Relaxed crystal structures

La8Ti8Sb7AsO48 (P312), relaxed in HSE06:
{"group": "P312", "cell": {"a": 10.372, "c": 10.37}, "sites": [["La", "2g", 0, 0, 0.2511], ["La", "6l", 0.5005, 0.0024, 0.7486], ["Ti", "1c", "1/3", "2/3", 0], ["Ti", "1d", "1/3", "2/3", 0.5], ["Ti", "3j", 0.8337, 0.1663, 0], ["Ti", "3k", 0.8292, 0.1708, 0.5], ["Sb", "1e", "2/3", "1/3", 0], ["Sb", "3j", 0.1669, 0.8331, 0], ["Sb", "3k", 0.1661, 0.8339, 0.5], ["As", "1f", "2/3", "1/3", 0.5], ["O", "6l", 0.1863, 0.5011, 0.105], ["O", "6l", 0.1868, 0.0009, 0.105], ["O", "6l", 0.1871, 0.5007, 0.6048], ["O", "6l", 0.1925, 0.0036, 0.6059], ["O", "6l", 0.3139, 0.0012, 0.8949], ["O", "6l", 0.3142, 0.0024, 0.3948], ["O", "6l", 0.4987, 0.1869, 0.1055], ["O", "6l", 0.5125, 0.1946, 0.5987]]}

La8Ti7Sb8SiO48 (P312), relaxed in HSE06:
{"group": "P312", "cell": {"a": 10.364, "c": 10.383}, "sites": [["La", "2g", 0, 0, 0.2515], ["La", "6l", 0.0016, 0.4998, 0.7489], ["Ti", "1c", "1/3", "2/3", 0], ["Ti", "3j", 0.8331, 0.1669, 0], ["Ti", "3k", 0.8341, 0.1659, 0.5], ["Sb", "1e", "2/3", "1/3", 0], ["Sb", "1f", "2/3", "1/3", 0.5], ["Sb", "3j", 0.1663, 0.8337, 0], ["Sb", "3k", 0.1713, 0.8287, 0.5], ["Si", "1d", "1/3", "2/3", 0.5], ["O", "6l", 0.0003, 0.3134, 0.3941], ["O", "6l", 0.0025, 0.1931, 0.6052], ["O", "6l", 0.1865, 0.0012, 0.1053], ["O", "6l", 0.1877, 0.5008, 0.1053], ["O", "6l", 0.1951, 0.5167, 0.5984], ["O", "6l", 0.3137, 0.0012, 0.895], ["O", "6l", 0.4984, 0.1863, 0.6047], ["O", "6l", 0.4987, 0.1855, 0.1049]]}

La7ScTi8Sb8O48 (P312), relaxed in r2SCAN:
{"group": "P312", "cell": {"a": 10.427, "c": 10.13}, "sites": [["La", "1a", 0, 0, 0], ["La", "3j", 0.4847, 0.5153, 0], ["La", "3k", 0.5147, 0.4853, 0.5], ["Sc", "1b", 0, 0, 0.5], ["Ti", "2h", "1/3", "2/3", 0.267], ["Ti", "6l", 0.3317, 0.155, 0.751], ["Sb", "2i", "2/3", "1/3", 0.2374], ["Sb", "6l", 0.1556, 0.3296, 0.2611], ["O", "6l", 0.0075, 0.1931, 0.8564], ["O", "6l", 0.0079, 0.3192, 0.6399], ["O", "6l", 0.1751, 0.5006, 0.3636], ["O", "6l", 0.1759, 0.0077, 0.3649], ["O", "6l", 0.2045, 0.4989, 0.8522], ["O", "6l", 0.3187, 0.0114, 0.1518], ["O", "6l", 0.4979, 0.2055, 0.3571], ["O", "6l", 0.4991, 0.1725, 0.8592]]}

La8Ti8NbSb7O48 (P312), relaxed in HSE06:
{"group": "P312", "cell": {"a": 10.417, "c": 10.362}, "sites": [["La", "2g", 0, 0, 0.2481], ["La", "6l", 0.0006, 0.5001, 0.2503], ["Ti", "1c", "1/3", "2/3", 0], ["Ti", "1d", "1/3", "2/3", 0.5], ["Ti", "3j", 0.8318, 0.1682, 0], ["Ti", "3k", 0.8334, 0.1666, 0.5], ["Nb", "1e", "2/3", "1/3", 0], ["Sb", "1f", "2/3", "1/3", 0.5], ["Sb", "3j", 0.1663, 0.8337, 0], ["Sb", "3k", 0.1665, 0.8335, 0.5], ["O", "6l", 0.1864, 0.0005, 0.1046], ["O", "6l", 0.1874, 0.5011, 0.6048], ["O", "6l", 0.1879, 0.0012, 0.605], ["O", "6l", 0.1877, 0.5009, 0.1051], ["O", "6l", 0.3137, 0.001, 0.3951], ["O", "6l", 0.3161, 0.0015, 0.8965], ["O", "6l", 0.4983, 0.1899, 0.1061], ["O", "6l", 0.499, 0.1865, 0.605]]}

La8ZrTi7Sb8O48 (P312), relaxed in HSE06:
{"group": "P312", "cell": {"a": 10.466, "c": 10.364}, "sites": [["La", "2g", 0, 0, 0.2512], ["La", "6l", 0.5011, 0.0027, 0.7489], ["Zr", "1c", "1/3", "2/3", 0], ["Ti", "1d", "1/3", "2/3", 0.5], ["Ti", "3j", 0.8329, 0.1671, 0], ["Ti", "3k", 0.8337, 0.1663, 0.5], ["Sb", "1e", "2/3", "1/3", 0], ["Sb", "1f", "2/3", "1/3", 0.5], ["Sb", "3j", 0.1631, 0.8369, 0], ["Sb", "3k", 0.1671, 0.8329, 0.5], ["O", "6l", 0.1793, 0.4891, 0.109], ["O", "6l", 0.1852, 0.0038, 0.1046], ["O", "6l", 0.1871, 0.5013, 0.6045], ["O", "6l", 0.1882, 0.0009, 0.6044], ["O", "6l", 0.3134, 0.001, 0.3954], ["O", "6l", 0.3135, 0.0019, 0.8958], ["O", "6l", 0.4994, 0.1871, 0.105], ["O", "6l", 0.4991, 0.1877, 0.6049]]}

La7LuTi8Sb8O48 (P312), relaxed in HSE06:
{"group": "P312", "cell": {"a": 10.408, "c": 10.26}, "sites": [["La", "1a", 0, 0, 0], ["La", "3j", 0.4986, 0.5014, 0], ["La", "3k", 0.5004, 0.4996, 0.5], ["Lu", "1b", 0, 0, 0.5], ["Ti", "2h", "1/3", "2/3", 0.2506], ["Ti", "6l", 0.3323, 0.1656, 0.747], ["Sb", "2i", "2/3", "1/3", 0.249], ["Sb", "6l", 0.1653, 0.3308, 0.2544], ["O", "6l", 0.1784, 0.001, 0.3605], ["O", "6l", 0.1873, 0.4998, 0.3578], ["O", "6l", 0.1884, 0.001, 0.8548], ["O", "6l", 0.1884, 0.5, 0.8534], ["O", "6l", 0.3132, 0.0016, 0.1493], ["O", "6l", 0.3149, 0.0016, 0.6427], ["O", "6l", 0.4982, 0.1847, 0.8547], ["O", "6l", 0.4985, 0.1879, 0.3563]]}

La8Ti8Sb7PO48 (P312), relaxed in HSE06:
{"group": "P312", "cell": {"a": 10.334, "c": 10.366}, "sites": [["La", "2g", 0, 0, 0.2521], ["La", "6l", 0.5002, 0.0041, 0.7475], ["Ti", "1c", "1/3", "2/3", 0], ["Ti", "1d", "1/3", "2/3", 0.5], ["Ti", "3j", 0.8339, 0.1661, 0], ["Ti", "3k", 0.8257, 0.1743, 0.5], ["Sb", "1e", "2/3", "1/3", 0], ["Sb", "3j", 0.1672, 0.8328, 0], ["Sb", "3k", 0.1656, 0.8344, 0.5], ["P", "1f", "2/3", "1/3", 0.5], ["O", "6l", 0.1853, 0.5012, 0.1052], ["O", "6l", 0.1864, 0.0008, 0.1051], ["O", "6l", 0.187, 0.5004, 0.6048], ["O", "6l", 0.1959, 0.0052, 0.6068], ["O", "6l", 0.3142, 0.0012, 0.8947], ["O", "6l", 0.3155, 0.0037, 0.3949], ["O", "6l", 0.4986, 0.1873, 0.1062], ["O", "6l", 0.5235, 0.2015, 0.5933]]}

La7YTi8Sb8O48 (P312), relaxed in HSE06:
{"group": "P312", "cell": {"a": 10.409, "c": 10.284}, "sites": [["La", "1a", 0, 0, 0], ["La", "3j", 0.4991, 0.5009, 0], ["La", "3k", 0.5, 0.5, 0.5], ["Y", "1b", 0, 0, 0.5], ["Ti", "2h", "1/3", "2/3", 0.2499], ["Ti", "6l", 0.3325, 0.1659, 0.7475], ["Sb", "2i", "2/3", "1/3", 0.2496], ["Sb", "6l", 0.1656, 0.3313, 0.7467], ["O", "6l", 0.1801, 0.0009, 0.3592], ["O", "6l", 0.1883, 0.0011, 0.8549], ["O", "6l", 0.1876, 0.5001, 0.357], ["O", "6l", 0.1881, 0.5002, 0.8539], ["O", "6l", 0.3133, 0.0014, 0.1484], ["O", "6l", 0.3147, 0.0016, 0.6432], ["O", "6l", 0.4984, 0.1853, 0.8546], ["O", "6l", 0.4986, 0.1873, 0.3561]]}

La8Ti8Sb7PO48 (P312), relaxed in HSEsol:
{"group": "P312", "cell": {"a": 10.267, "c": 10.28}, "sites": [["La", "2g", 0, 0, 0.2521], ["La", "6l", 0.5, 0.0044, 0.7473], ["Ti", "1c", "1/3", "2/3", 0], ["Ti", "1d", "1/3", "2/3", 0.5], ["Ti", "3j", 0.834, 0.166, 0], ["Ti", "3k", 0.8258, 0.1742, 0.5], ["Sb", "1e", "2/3", "1/3", 0], ["Sb", "3j", 0.1672, 0.8328, 0], ["Sb", "3k", 0.1656, 0.8344, 0.5], ["P", "1f", "2/3", "1/3", 0.5], ["O", "6l", 0.1852, 0.5014, 0.1056], ["O", "6l", 0.1863, 0.0009, 0.1056], ["O", "6l", 0.1872, 0.5005, 0.6053], ["O", "6l", 0.1963, 0.0055, 0.6073], ["O", "6l", 0.3142, 0.0013, 0.8943], ["O", "6l", 0.3153, 0.0037, 0.3944], ["O", "6l", 0.4984, 0.1874, 0.1067], ["O", "6l", 0.5235, 0.2013, 0.5936]]}

LaTiSbO6 (P312), relaxed in HSEsol:
{"group": "P312", "cell": {"a": 5.176, "c": 5.143}, "sites": [["La", "1a", 0, 0, 0], ["Ti", "1d", "1/3", "2/3", 0.5], ["Sb", "1f", "2/3", "1/3", 0.5], ["O", "6l", 0.0023, 0.3751, 0.2896]]}
